Relaxed structures from a DFT study of the midpoint of the slip by 1/6[11-2] on (111) in a random fcc Au0.917Sn0.083 alloy

They can include metastable forms and reference structures, such as a clean host or a free molecule. Learned potentials proposed many of the starting structures, and made any amorphous part.

The alloy (Au66Sn6), relaxed in r2SCAN with the slip held at 50% of its length:
72
Lattice="8.8248 -5.095 0 0 10.19 0 -0.7354 0.4246 14.5012" pbc="T T T"
Au 2.242 -1.264 1.327
Au 5.183 -1.299 1.329
Sn 3.611 1.33 1.34
Au 5.203 3.784 1.307
Au 8.135 3.807 1.349
Au 3.716 6.333 1.326
Au 0.782 6.395 1.328
Au 8.063 -1.284 1.363
Au 6.687 1.242 1.352
Au 0.665 1.299 1.361
Au 2.134 3.866 1.356
Au 6.622 6.329 1.355
Au 5.18 2.115 3.741
Au 8.105 2.113 3.736
Au 3.708 4.645 3.701
Au 0.704 4.662 3.746
Au 6.64 4.656 3.73
Au 2.199 7.184 3.714
Au 5.175 7.184 3.729
Au 8.079 -2.982 3.775
Au 6.623 -0.442 3.77
Au 2.18 2.118 3.753
Au 0.724 9.752 3.755
Sn 3.684 -0.539 3.908
Au 8.062 0.427 6.148
Au 3.679 2.966 6.122
Au 6.641 2.971 6.114
Sn 2.194 5.51 6.12
Au 5.184 5.524 6.112
Au 8.088 5.517 6.145
Au 6.605 -2.13 6.166
Au 2.177 0.447 6.195
Au 5.158 0.44 6.2
Au 0.7 2.952 6.157
Au 3.675 8.042 6.242
Au 0.723 8.093 6.158
Au 8.05 -1.287 8.54
Sn 5.159 3.805 8.54
Au 0.753 6.394 8.538
Au 6.599 -3.81 8.56
Au 2.195 -1.243 8.591
Au 5.149 -1.239 8.583
Au 0.679 1.255 8.561
Au 3.636 1.265 8.564
Au 6.654 1.269 8.551
Au 2.163 3.777 8.55
Au 8.105 3.823 8.553
Au 3.692 6.413 8.578
Au 5.181 2.098 10.919
Sn 0.701 4.694 10.946
Au 3.674 4.74 10.902
Au 8.054 -2.996 10.963
Au 5.16 -2.931 10.983
Au 3.68 -0.418 10.968
Au 6.613 -0.429 10.97
Au 2.158 2.068 10.956
Au 8.105 2.144 10.965
Au 6.636 4.678 10.978
Au 2.225 7.262 10.972
Au 0.718 9.754 10.968
Sn 3.785 3.045 13.193
Au 8.085 -4.657 13.385
Au 3.655 -2.103 13.373
Au 6.592 -2.124 13.402
Au 2.192 0.44 13.36
Au 5.18 0.398 13.36
Au 8.073 0.434 13.42
Au 0.68 2.979 13.367
Au 6.688 2.968 13.379
Au 2.184 5.529 13.381
Au 5.162 5.575 13.368
Au 0.747 8.087 13.37

The alloy (Au66Sn6), relaxed in r2SCAN with the slip held at 50% of its length:
72
Lattice="8.8248 -5.095 0 0 10.19 0 0 -0.8492 14.4864" pbc="T T T"
Au 7.41 -4.241 1.241
Au 2.933 -1.764 1.233
Au 5.914 -1.752 1.229
Au 1.437 5.938 1.234
Au 4.425 5.929 1.21
Au 1.486 0.829 1.313
Au 7.334 0.861 1.307
Au 0.007 3.396 1.251
Au 2.932 3.444 1.261
Au 5.92 3.463 1.253
Au 0.007 8.482 1.264
Sn 4.412 0.856 1.418
Au 8.803 -4.265 3.748
Au 7.36 -1.702 3.72
Au 1.441 3.344 3.718
Au 4.432 3.393 3.733
Au 7.383 3.382 3.733
Au 0.025 5.926 3.723
Au 2.922 5.885 3.674
Au 5.914 5.894 3.689
Au 1.467 8.481 3.725
Sn 4.422 -1.773 3.755
Au 2.9 0.834 3.841
Au 5.931 0.878 3.839
Au 7.331 -3.401 6.131
Au 8.782 -0.862 6.128
Au 7.406 1.694 6.149
Sn 2.9 4.246 6.119
Au 5.926 4.262 6.122
Au 1.476 6.815 6.124
Au 4.415 6.79 6.138
Au 0.012 9.332 6.134
Au 5.879 -0.852 6.183
Au 2.933 -0.846 6.2
Au 1.414 1.676 6.175
Au 4.413 1.715 6.169
Au 8.779 -2.56 8.533
Au 5.874 -2.526 8.549
Au 1.422 -0.021 8.55
Au 7.378 -0.017 8.543
Au 1.468 5.118 8.528
Au 7.348 5.112 8.544
Au 4.42 5.15 8.531
Au 0.022 7.639 8.548
Au 4.385 -0.009 8.557
Au 2.901 2.522 8.552
Sn 5.905 2.546 8.553
Au 2.933 7.657 8.56
Au 4.403 -1.694 10.944
Au 2.908 0.799 10.93
Au 5.894 0.832 10.929
Sn 1.434 3.402 10.937
Au 4.436 3.46 10.898
Au 2.954 5.979 10.934
Au 5.9 5.983 10.938
Au 1.458 8.477 10.946
Au 8.812 -4.257 10.952
Au 7.322 -1.689 10.95
Au 8.821 0.863 10.955
Au 7.389 3.413 10.971
Au 7.371 -3.386 13.33
Au 7.38 1.707 13.349
Sn 4.433 1.785 13.254
Au 2.908 4.293 13.325
Au 5.933 4.299 13.324
Au 1.464 6.808 13.337
Au 4.421 6.795 13.315
Au 2.95 -0.864 13.356
Au 5.877 -0.849 13.366
Au 8.782 -0.836 13.376
Au 1.465 1.669 13.374
Au 0.039 9.342 13.363

The alloy (Au66Sn6), relaxed in r2SCAN with the slip held at 50% of its length:
72
Lattice="8.8248 -5.095 0 0 10.19 0 0.7354 0.4246 14.4999" pbc="T T T"
Au 5.913 -1.693 1.216
Au 8.834 -1.72 1.24
Au 7.366 0.845 1.229
Au 5.911 3.433 1.22
Au 8.818 3.376 1.222
Au 1.458 5.915 1.216
Au 7.376 5.95 1.228
Au 4.434 5.974 1.244
Au 2.934 8.473 1.244
Au 1.464 0.82 1.286
Sn 4.423 0.855 1.288
Au 2.937 3.406 1.251
Au 7.384 -0.845 3.647
Au 8.803 1.654 3.611
Au 1.456 4.182 3.638
Au 4.443 4.281 3.608
Au 7.369 4.275 3.621
Au 2.864 6.721 3.6
Au 5.963 6.822 3.616
Au 1.417 9.264 3.649
Au 8.869 -3.422 3.655
Au 2.961 1.681 3.709
Au 5.927 1.747 3.656
Sn 4.37 -0.988 3.857
Au 8.102 -2.116 6.117
Au 0.755 0.413 6.116
Au 6.606 0.44 6.136
Au 5.118 2.966 6.094
Au 8.074 2.971 6.058
Au 0.673 5.504 6.104
Sn 3.671 5.525 6.079
Au 6.687 5.553 6.101
Au 2.162 8.049 6.145
Au 5.213 -2.136 6.25
Au 3.655 0.434 6.205
Au 2.171 2.967 6.151
Au 8.087 -3.794 8.546
Au 5.123 1.255 8.547
Au 8.106 1.273 8.518
Au 0.704 3.822 8.522
Au 3.646 3.783 8.537
Sn 6.627 3.801 8.5
Au 2.203 6.379 8.518
Au 0.737 8.918 8.524
Au 3.654 -1.261 8.568
Au 6.638 -1.23 8.575
Au 2.155 1.253 8.552
Au 5.156 6.413 8.559
Au 2.183 -0.446 10.95
Au 5.133 -0.436 10.947
Au 3.643 2.057 10.928
Au 6.628 2.103 10.906
Sn 2.184 4.685 10.921
Au 5.169 4.746 10.876
Au 8.113 4.694 10.94
Au 0.73 7.238 10.938
Au 6.639 -2.927 10.955
Au 8.077 -0.416 10.95
Au 0.728 2.113 10.952
Au 3.68 7.252 10.953
Sn 5.172 3.083 13.197
Au 5.148 -2.114 13.34
Au 8.102 -2.119 13.345
Au 3.661 0.408 13.349
Au 6.626 0.423 13.322
Au 8.118 2.983 13.316
Au 6.65 5.574 13.333
Au 0.748 0.424 13.357
Au 2.196 2.942 13.366
Au 0.726 5.518 13.355
Au 3.672 5.564 13.366
Au 2.202 8.074 13.353

The alloy (Au66Sn6), relaxed in r2SCAN with the slip held at 50% of its length:
72
Lattice="8.8248 -5.095 0 0 10.19 0 -0.7354 0.4246 14.5049" pbc="T T T"
Au 7.374 -4.249 1.225
Au 5.906 -1.721 1.221
Au 1.455 0.842 1.236
Au 0 3.384 1.221
Au 2.935 3.411 1.236
Au 5.911 3.421 1.23
Au 1.468 5.937 1.21
Au 4.426 5.943 1.219
Au 0.011 8.485 1.233
Au 2.934 8.482 1.202
Sn 4.423 0.846 1.252
Au 7.374 0.853 1.254
Au 7.362 -0.874 3.629
Au 0.012 1.682 3.623
Au 2.927 1.698 3.647
Au 1.439 4.227 3.604
Au 4.416 4.244 3.629
Au 7.382 4.23 3.612
Au 5.921 6.745 3.607
Au 0.009 6.774 3.618
Au 2.921 6.764 3.579
Au 1.462 9.326 3.627
Au 5.912 1.716 3.661
Sn 4.413 -0.97 3.819
Au 7.341 -2.57 6.018
Au -0.001 0.006 6.017
Au 4.431 2.549 6.037
Au 7.406 2.522 6.029
Au 1.425 2.556 6.037
Au -0.049 5.095 6.036
Sn 2.891 5.12 6.007
Au 5.945 5.055 6.005
Au 1.464 7.689 6.041
Au 2.899 0.049 6.086
Au 5.881 0 6.094
Au 4.428 7.594 6.139
Au 8.04 -1.309 8.485
Au 2.217 -1.249 8.538
Au 6.647 1.247 8.535
Au 0.722 1.258 8.494
Au 3.669 1.281 8.523
Au 2.148 3.82 8.504
Sn 5.206 3.797 8.527
Au 8.136 3.838 8.512
Au 0.693 6.412 8.506
Au 6.594 6.37 8.504
Au 5.137 -1.261 8.562
Au 3.626 6.407 8.557
Au 8.074 -2.989 10.909
Au 5.157 -2.942 10.945
Au 3.666 -0.427 10.937
Au 6.6 -0.435 10.948
Au 2.172 2.075 10.9
Au 5.175 2.092 10.919
Au 8.085 2.156 10.945
Sn 0.694 4.688 10.905
Au 3.705 4.727 10.851
Au 0.726 9.764 10.934
Au 6.654 4.696 10.952
Au 2.198 7.258 10.95
Sn 3.7 3.086 13.181
Au 8.103 -4.664 13.346
Au 3.683 -2.122 13.328
Au 6.629 -2.124 13.338
Au 2.199 0.412 13.318
Au 5.165 0.414 13.339
Au 0.719 2.954 13.337
Au 6.651 2.985 13.341
Au 2.192 5.558 13.336
Au 5.182 5.568 13.337
Au 0.728 8.076 13.342
Au 8.072 0.428 13.362

The alloy (Au66Sn6), relaxed in r2SCAN with the slip held at 50% of its length:
72
Lattice="8.8248 -5.095 0 0 10.19 0 0 -0.8492 14.4927" pbc="T T T"
Au 7.366 -4.25 1.232
Au 2.937 -1.712 1.241
Au 5.91 -1.717 1.234
Au 1.45 0.839 1.218
Au 7.378 0.845 1.232
Sn 4.422 0.866 1.177
Au 0.011 3.387 1.216
Au 2.929 3.405 1.212
Au 5.909 3.415 1.208
Au 1.475 5.938 1.235
Au 4.424 5.943 1.243
Au 0.005 8.484 1.238
Au 5.918 -3.437 3.631
Au 1.45 -0.864 3.631
Au 7.377 -0.857 3.619
Au 0.005 1.69 3.61
Au 2.924 1.683 3.612
Au 5.898 1.706 3.625
Au 1.46 4.222 3.603
Au 4.431 4.23 3.608
Au 7.364 4.241 3.611
Au 2.921 6.749 3.628
Au 0.007 6.785 3.609
Sn 4.42 -0.967 3.785
Au 8.798 -5.095 5.999
Au 7.342 -2.543 6.015
Au 2.916 0.017 6.049
Au 1.427 2.521 5.999
Au 4.41 2.541 5.999
Au 7.386 2.539 5.979
Au 0 5.095 6
Sn 2.921 5.095 6.044
Au 5.902 5.1 6.036
Au 1.457 7.683 6.048
Au 4.411 -2.582 6.144
Au 5.915 0.007 6.052
Au 7.313 -4.196 8.448
Au 8.784 -1.706 8.396
Au 1.381 0.795 8.381
Au 7.419 0.833 8.406
Au 4.396 0.852 8.393
Au 2.867 3.323 8.4
Sn 5.935 3.382 8.401
Au 2.928 -1.661 8.486
Au 5.88 -1.642 8.464
Au 1.507 5.972 8.458
Au 0.007 8.475 8.451
Au 4.418 5.996 8.552
Au 2.913 0.758 10.817
Au 5.878 0.808 10.833
Au 4.441 3.566 10.783
Au 4.413 -1.717 10.926
Au 7.372 -1.687 10.911
Au 0.006 0.792 10.905
Au 8.796 0.867 10.929
Sn 1.45 3.391 10.883
Au 7.351 3.396 10.941
Au 1.432 8.453 10.935
Au 2.915 6.004 10.978
Au 5.941 6.032 10.989
Sn 4.426 1.821 13.069
Au 7.39 -3.389 13.345
Au 2.925 -0.873 13.299
Au 5.919 -0.863 13.293
Au 1.471 1.672 13.29
Au 7.362 1.698 13.323
Au 8.818 4.238 13.342
Au 0.007 4.255 13.348
Au 2.933 4.294 13.343
Au 5.902 4.297 13.335
Au 1.451 6.803 13.359
Au 4.419 6.809 13.353

The alloy (Au66Sn6), relaxed in r2SCAN with the slip held at 50% of its length:
72
Lattice="8.8248 -5.095 0 0 10.19 0 0.7354 0.4246 14.4945" pbc="T T T"
Au 5.893 -1.701 1.208
Au 8.807 -1.702 1.216
Au 1.445 0.837 1.229
Sn 4.41 0.866 1.181
Au 7.373 0.855 1.219
Au 2.925 3.398 1.218
Au 5.928 3.413 1.191
Au 8.856 3.391 1.229
Au 1.479 5.925 1.205
Au 4.431 5.936 1.192
Au 7.383 5.948 1.232
Au 2.936 8.466 1.212
Au 8.832 -3.405 3.627
Au 7.372 -0.86 3.629
Au 2.921 1.674 3.619
Au 5.902 1.706 3.62
Au 8.828 1.679 3.598
Au 1.448 4.218 3.592
Au 4.438 4.234 3.568
Au 7.377 4.236 3.6
Au 2.925 6.752 3.577
Au 5.92 6.771 3.582
Au 1.45 9.318 3.641
Sn 4.41 -0.953 3.775
Au 7.346 -2.552 6.026
Au 8.803 -0.005 6.014
Au 1.431 2.535 6.026
Au 4.413 2.547 5.989
Au 7.378 2.538 5.981
Sn 2.93 5.087 5.971
Au 5.92 5.097 5.969
Au 8.82 5.096 6.018
Au 1.455 7.662 6.026
Au 2.907 0.035 6.064
Au 5.898 0.011 6.056
Au 4.41 7.614 6.082
Au 5.87 -1.668 8.427
Au 8.787 -1.705 8.424
Au 1.411 0.84 8.44
Au 4.369 0.845 8.422
Au 7.395 0.833 8.416
Au 2.902 3.356 8.394
Sn 5.92 3.37 8.407
Au 8.851 3.388 8.424
Au 1.489 5.959 8.414
Au 4.419 6.004 8.421
Au 7.327 5.955 8.412
Au 2.922 8.528 8.438
Au 4.391 4.307 10.712
Au 8.791 -3.403 10.837
Au 7.305 -0.866 10.819
Au 4.408 -0.832 10.831
Au 2.896 1.663 10.837
Au 5.893 1.669 10.781
Sn 1.43 4.255 10.835
Au 7.415 4.264 10.827
Au 2.975 6.845 10.829
Au 5.899 6.804 10.846
Au 1.488 9.337 10.849
Au 8.84 1.717 10.854
Sn 5.201 3.107 13.1
Au 5.12 -2.131 13.293
Au 8.052 -2.111 13.318
Au 0.752 0.446 13.306
Au 3.634 0.39 13.306
Au 6.618 0.423 13.274
Au 2.187 2.967 13.327
Au 8.157 3.002 13.316
Au 0.721 5.517 13.338
Au 3.685 5.538 13.305
Au 6.694 5.574 13.318
Au 2.2 8.04 13.312

The alloy (Au66Sn6), relaxed in r2SCAN with the slip held at 50% of its length:
72
Lattice="8.8252 -5.0952 0 0 10.1904 0 -0.7354 0.4246 14.4699" pbc="T T T"
Au 6.617 -3.792 1.342
Au 5.123 -1.271 1.319
Au 8.154 -1.314 1.272
Au 6.529 1.342 1.31
Au 8.035 3.88 1.35
Sn 0.659 6.419 1.316
Au 0.748 1.241 1.368
Au 3.651 1.269 1.381
Au 2.237 3.786 1.415
Au 5.147 3.857 1.396
Au 3.691 6.375 1.417
Au 2.196 8.903 1.378
Sn 6.688 -0.479 3.604
Au 8.108 -3.007 3.747
Au 8.06 2.172 3.729
Au 3.658 -0.44 3.763
Au 2.198 2.101 3.78
Au 5.119 2.141 3.783
Au 0.772 4.67 3.772
Au 3.68 4.668 3.799
Au 6.598 4.697 3.779
Au 2.195 7.219 3.793
Au 5.13 7.205 3.769
Au 0.723 9.761 3.764
Au 6.6 -2.13 6.128
Au 8.073 0.457 6.117
Au 0.727 2.965 6.149
Au 8.068 5.519 6.145
Au 0.705 8.061 6.14
Au 2.144 0.414 6.156
Sn 5.04 0.475 6.245
Au 3.641 3.022 6.178
Au 6.608 3.006 6.156
Au 2.191 5.533 6.164
Au 5.131 5.531 6.175
Au 3.655 8.058 6.176
Sn 8.105 -1.28 8.549
Au 0.738 1.267 8.548
Au 8.102 3.842 8.529
Au 0.746 6.386 8.538
Au 3.67 6.35 8.548
Au 6.611 6.358 8.547
Au 2.185 8.909 8.527
Au 5.133 -1.302 8.592
Au 3.647 1.304 8.609
Au 6.646 1.324 8.559
Au 2.235 3.827 8.572
Au 5.161 3.838 8.561
Au 0.736 -0.413 10.935
Au 6.643 -0.432 10.947
Au 5.193 2.131 10.938
Au 8.119 2.151 10.927
Au 6.655 4.675 10.919
Au 2.21 7.194 10.92
Au 8.105 -2.987 10.973
Sn 3.672 -0.433 10.993
Au 2.198 2.133 10.997
Au 3.711 4.635 10.961
Au 0.763 4.668 10.955
Au 5.157 7.16 10.958
Au 6.628 -2.148 13.329
Au 8.084 0.442 13.286
Au 6.635 2.985 13.298
Au 0.741 8.106 13.32
Au 8.115 -4.67 13.361
Au 2.198 0.434 13.4
Au 5.18 0.392 13.357
Au 3.747 2.911 13.386
Au 0.729 2.969 13.389
Sn 2.296 5.458 13.389
Au 5.228 5.48 13.354
Au 3.684 8.016 13.368

The alloy (Au66Sn6), relaxed in r2SCAN with the slip held at 50% of its length:
72
Lattice="8.8252 -5.0952 0 0 10.1904 0 0 -0.8492 14.4918" pbc="T T T"
Au 7.316 -4.253 1.232
Au 5.855 -1.721 1.21
Au 2.958 3.335 1.244
Au 0.035 3.387 1.15
Au 2.934 -1.633 1.29
Au 4.429 0.829 1.258
Au 1.447 0.874 1.258
Au 7.34 0.871 1.264
Au 5.88 3.379 1.29
Au 8.802 3.483 1.3
Au 4.384 5.923 1.284
Sn 1.404 6.032 1.409
Sn 7.421 -1.779 3.575
Au 8.823 -4.332 3.722
Au 4.437 -1.68 3.727
Au 2.94 0.864 3.707
Au 5.855 0.909 3.741
Au 1.481 3.386 3.721
Au 4.374 3.423 3.738
Au 5.863 5.879 3.732
Au 8.78 0.883 3.819
Au 7.34 3.382 3.764
Au 2.951 5.979 3.799
Au 1.491 8.51 3.786
Au 7.333 -3.413 6.083
Au 2.887 -0.834 6.146
Au 8.807 -0.833 6.141
Au 1.458 1.692 6.101
Au 4.366 1.761 6.13
Au 2.916 4.262 6.141
Sn 5.784 -0.789 6.213
Au 7.329 1.72 6.192
Au 5.864 4.243 6.157
Au 8.798 4.228 6.162
Au 1.459 6.799 6.171
Au 4.408 6.79 6.156
Au 1.461 -0.005 8.538
Sn 0.007 2.532 8.521
Au 2.963 2.551 8.523
Au 1.484 5.123 8.543
Au 4.403 5.081 8.521
Au 7.336 5.084 8.537
Au 2.93 7.653 8.527
Au 5.871 -2.579 8.566
Au 4.399 0.037 8.569
Au 7.384 0.038 8.596
Au 5.902 2.554 8.553
Au 0.014 7.66 8.568
Au 2.952 0.844 10.935
Au 1.483 3.39 10.905
Au 4.451 3.363 10.898
Au 7.378 3.395 10.948
Au 2.945 5.946 10.91
Au 5.892 5.896 10.947
Sn 4.425 -1.7 10.972
Au 7.378 -1.703 10.957
Au 0.001 0.824 10.959
Au 5.937 0.867 10.965
Au 0.033 5.968 10.977
Au 1.463 8.489 10.961
Au 7.36 -3.415 13.326
Au 1.496 1.66 13.291
Au 4.465 1.655 13.349
Au 0.02 4.245 13.318
Sn 3.027 4.19 13.269
Au 5.932 4.227 13.346
Au 0.016 9.332 13.348
Au 2.942 -0.851 13.371
Au 5.928 -0.854 13.364
Au 7.374 1.707 13.364
Au 1.469 6.798 13.402
Au 4.409 6.777 13.355

The alloy (Au66Sn6), relaxed in r2SCAN with the slip held at 50% of its length:
72
Lattice="8.8252 -5.0952 0 0 10.1904 0 0.7354 0.4246 14.5034" pbc="T T T"
Au 5.856 -1.716 1.201
Au 8.851 -1.73 1.184
Au 4.41 0.841 1.247
Au 7.334 0.909 1.209
Au 2.938 3.371 1.244
Au 8.791 3.471 1.243
Au 4.405 5.927 1.249
Au 7.331 5.956 1.244
Au 1.47 0.849 1.255
Au 5.877 3.407 1.255
Au 2.925 8.506 1.258
Sn 1.423 6.003 1.355
Sn 7.34 -0.931 3.508
Au 8.85 -3.423 3.638
Au 4.365 -0.873 3.639
Au 2.978 1.697 3.642
Au 4.415 4.226 3.646
Au 5.902 1.692 3.652
Au 8.822 1.79 3.681
Au 1.48 4.226 3.677
Au 7.346 4.276 3.671
Au 2.941 6.797 3.71
Au 5.836 6.753 3.657
Au 1.481 9.383 3.679
Au 5.06 -2.15 6.137
Au 8.013 -2.111 6.064
Au 3.608 0.407 6.117
Au 0.682 0.45 6.132
Au 2.2 2.949 6.112
Au 5.128 2.998 6.11
Au 3.678 5.495 6.126
Au 6.588 5.528 6.132
Au 0.791 5.555 6.126
Au 2.166 8.088 6.141
Sn 6.564 0.497 6.224
Au 8.105 3.016 6.153
Au 8.069 -3.829 8.533
Au 3.655 -1.253 8.525
Au 2.199 1.272 8.533
Sn 0.73 3.803 8.493
Au 3.712 3.814 8.52
Au 6.644 3.826 8.522
Au 5.146 6.344 8.527
Au 2.238 6.404 8.534
Au 6.583 -1.315 8.551
Au 5.128 1.302 8.569
Au 8.126 1.314 8.558
Au 0.747 8.95 8.557
Au 8.114 -0.427 10.942
Au 3.68 2.121 10.95
Au 6.672 2.134 10.943
Au 5.196 4.623 10.891
Au 2.21 4.656 10.887
Au 8.111 4.67 10.935
Au 0.766 7.229 10.946
Au 3.691 7.219 10.899
Au 6.641 -3.015 10.955
Au 2.191 -0.415 10.954
Sn 5.154 -0.416 10.971
Au 0.737 2.104 10.962
Sn 3.764 5.458 13.234
Au 5.156 -2.146 13.349
Au 8.114 -2.129 13.342
Au 2.225 2.935 13.314
Au 8.1 2.984 13.32
Au 0.75 5.519 13.324
Au 6.679 5.51 13.345
Au 2.202 8.073 13.348
Au 0.754 0.421 13.355
Au 3.678 0.411 13.385
Au 6.652 0.415 13.36
Au 5.191 2.925 13.362

The alloy (Au66Sn6), relaxed in r2SCAN with the slip held at 50% of its length:
72
Lattice="8.8252 -5.0952 0 0 10.1904 0 -0.7354 0.4246 14.4913" pbc="T T T"
Au 7.347 -4.241 1.238
Au 5.87 -1.709 1.192
Au 1.469 0.841 1.243
Au 4.4 0.847 1.227
Au 7.314 0.887 1.196
Au 0.018 3.359 1.197
Au 2.94 3.385 1.226
Au 5.875 3.418 1.235
Au 4.411 5.955 1.236
Au 2.944 -1.681 1.255
Au -0.035 8.534 1.251
Sn 1.407 6.007 1.363
Sn 7.394 -0.9 3.558
Au 4.408 -0.844 3.629
Au 0.026 1.644 3.636
Au 2.95 1.681 3.615
Au 5.859 1.731 3.618
Au 4.413 4.27 3.616
Au 5.872 6.785 3.623
Au 1.455 9.326 3.632
Au 1.515 4.205 3.661
Au 7.326 4.256 3.652
Au -0.07 6.832 3.693
Au 2.956 6.819 3.684
Au 7.389 -2.582 6.017
Au 2.848 -0.033 6.008
Au 1.505 2.494 6.035
Au 4.369 2.657 5.998
Au 0.013 5.068 6.038
Au 2.93 5.141 6.033
Au 5.863 5.146 6.035
Au 1.428 7.613 6.037
Au -0.04 10.146 6.044
Au 4.424 -2.514 6.071
Au 7.309 2.567 6.104
Sn 5.721 0.114 6.162
Sn 8.124 -1.303 8.514
Au 0.732 1.247 8.512
Au 3.635 1.321 8.457
Au 2.263 3.837 8.488
Au 5.191 3.837 8.49
Au 8.105 3.828 8.547
Au 0.733 6.377 8.508
Au 3.687 6.362 8.491
Au 6.619 6.365 8.521
Au 2.182 8.913 8.476
Au 5.105 -1.283 8.598
Au 6.602 1.324 8.613
Sn 3.672 -0.402 10.941
Au 6.669 -0.443 10.944
Au 2.219 2.123 10.897
Au 5.158 2.138 10.945
Au 8.106 2.134 10.949
Au 3.733 4.649 10.863
Au 0.76 4.656 10.906
Au 6.636 4.668 10.924
Au 2.2 7.225 10.864
Au 5.174 7.179 10.941
Au 0.724 9.759 10.943
Au 8.113 -3.012 10.968
Sn 2.311 5.468 13.216
Au 6.647 -2.13 13.328
Au 5.174 0.413 13.332
Au 8.105 0.415 13.32
Au 0.76 2.927 13.31
Au 3.714 2.937 13.341
Au 6.625 2.987 13.309
Au 5.21 5.522 13.332
Au 0.731 8.058 13.348
Au 3.678 8.057 13.313
Au 2.201 0.412 13.354
Au 8.108 5.5 13.353

The alloy (Au66Sn6), relaxed in r2SCAN with the slip held at 50% of its length:
72
Lattice="8.8252 -5.0952 0 0 10.1904 0 0 -0.8492 14.4829" pbc="T T T"
Au 7.343 -4.241 1.208
Au 5.863 -1.71 1.172
Au 1.472 0.841 1.244
Au 4.401 0.847 1.245
Au 7.31 0.892 1.205
Au 0.021 3.361 1.177
Au 2.941 3.378 1.237
Au 5.87 3.415 1.232
Au 8.795 3.448 1.24
Au 4.407 5.948 1.211
Au 2.951 -1.68 1.256
Sn 1.411 6.006 1.336
Sn 7.396 -0.901 3.524
Au 5.856 -3.418 3.589
Au 4.416 -0.852 3.638
Au 1.471 -0.845 3.638
Au 0.016 1.661 3.611
Au 2.946 1.683 3.633
Au 5.862 1.716 3.639
Au 4.406 4.245 3.621
Au 7.332 4.265 3.616
Au 8.78 1.747 3.673
Au 1.498 4.214 3.666
Au 2.95 6.813 3.672
Au 8.811 -5.098 6.006
Au 4.408 -2.55 6.043
Au 7.333 -2.571 5.993
Au 2.887 -0.01 6.038
Au 8.795 0.021 6.04
Au 1.46 2.519 6.035
Au 4.368 2.602 6.018
Au 7.332 2.595 6.035
Au 2.914 5.111 6.012
Au 5.871 5.111 5.989
Au 1.455 7.649 6.024
Sn 5.776 0.056 6.164
Au 7.365 -4.283 8.411
Au 2.952 -1.715 8.426
Sn 8.813 -1.684 8.428
Au 2.937 3.4 8.414
Au 5.895 3.427 8.401
Au 4.396 5.884 8.369
Au 1.458 5.984 8.426
Au 0.035 8.527 8.413
Au 5.871 -1.775 8.492
Au 1.486 0.83 8.453
Au 4.403 0.904 8.501
Au 7.368 0.944 8.49
Au 4.454 3.331 10.845
Au 2.954 5.923 10.849
Au 8.808 -4.273 10.923
Sn 4.408 -1.691 10.931
Au 7.403 -1.691 10.937
Au 2.939 0.846 10.946
Au 5.946 0.853 10.946
Au 1.479 3.374 10.881
Au 7.374 3.4 10.871
Au 5.889 5.9 10.861
Au 1.461 8.519 10.9
Au 0.048 5.993 10.954
Sn 3.036 4.18 13.211
Au 7.367 -3.412 13.296
Au 5.915 -0.855 13.327
Au 1.47 1.651 13.302
Au 4.451 1.656 13.339
Au 7.367 1.719 13.312
Au 0.022 4.245 13.312
Au 5.943 4.237 13.287
Au 1.486 6.809 13.335
Au 4.429 6.776 13.272
Au 0.014 9.327 13.317
Au 2.939 -0.862 13.357

The alloy (Au66Sn6), relaxed in r2SCAN with the slip held at 50% of its length:
72
Lattice="8.8252 -5.0952 0 0 10.1904 0 0.7354 0.4246 14.4975" pbc="T T T"
Au 5.862 -1.699 1.186
Au 8.862 -1.736 1.176
Au 1.482 0.833 1.237
Au 4.397 0.852 1.216
Au 7.306 0.909 1.183
Au 2.945 3.379 1.211
Au 5.862 3.422 1.198
Au 8.788 3.449 1.227
Au 4.409 5.938 1.191
Au 7.356 5.957 1.221
Au 2.933 8.491 1.217
Sn 1.408 5.996 1.313
Sn 7.405 -0.909 3.512
Au 8.847 -3.444 3.619
Au 4.392 -0.856 3.606
Au 2.951 1.683 3.614
Au 5.868 1.722 3.602
Au 8.782 1.76 3.649
Au 1.509 4.213 3.648
Au 4.411 4.252 3.605
Au 7.326 4.27 3.618
Au 5.852 6.772 3.594
Au 1.469 9.34 3.633
Au 2.944 6.809 3.652
Au 7.339 -2.57 5.994
Au 2.875 -0.013 6.02
Au 8.814 0.015 6.004
Au 1.47 2.525 6.012
Au 4.375 2.605 5.99
Au 7.33 2.582 6.023
Au 2.931 5.119 6.012
Au 5.859 5.119 6.003
Au 8.798 5.081 6.015
Au 1.445 7.64 6.025
Au 4.397 7.649 6.031
Sn 5.776 0.064 6.107
Au 5.88 -1.706 8.447
Sn 8.849 -1.72 8.434
Au 1.457 0.828 8.428
Au 7.391 0.892 8.442
Au 2.958 3.399 8.393
Au 5.895 3.41 8.382
Au 8.824 3.402 8.415
Au 4.41 5.944 8.397
Au 7.346 5.927 8.408
Au 1.486 5.957 8.407
Au 2.924 8.499 8.409
Au 4.384 0.897 8.454
Au 4.443 4.188 10.74
Sn 4.41 -0.833 10.845
Au 2.937 1.684 10.85
Au 5.961 1.714 10.82
Au 8.87 1.707 10.842
Au 1.499 4.224 10.824
Au 7.353 4.258 10.803
Au 2.939 6.791 10.786
Au 5.913 6.768 10.807
Au 1.431 9.328 10.828
Au 8.831 -3.421 10.884
Au 7.402 -0.829 10.858
Sn 3.781 5.453 13.168
Au 5.187 -2.116 13.296
Au 8.121 -2.114 13.319
Au 0.784 0.397 13.327
Au 3.688 0.387 13.348
Au 6.645 0.448 13.323
Au 2.219 2.918 13.301
Au 5.172 2.933 13.286
Au 8.071 3.003 13.268
Au 0.715 5.491 13.299
Au 6.714 5.561 13.301
Au 2.167 8.017 13.311
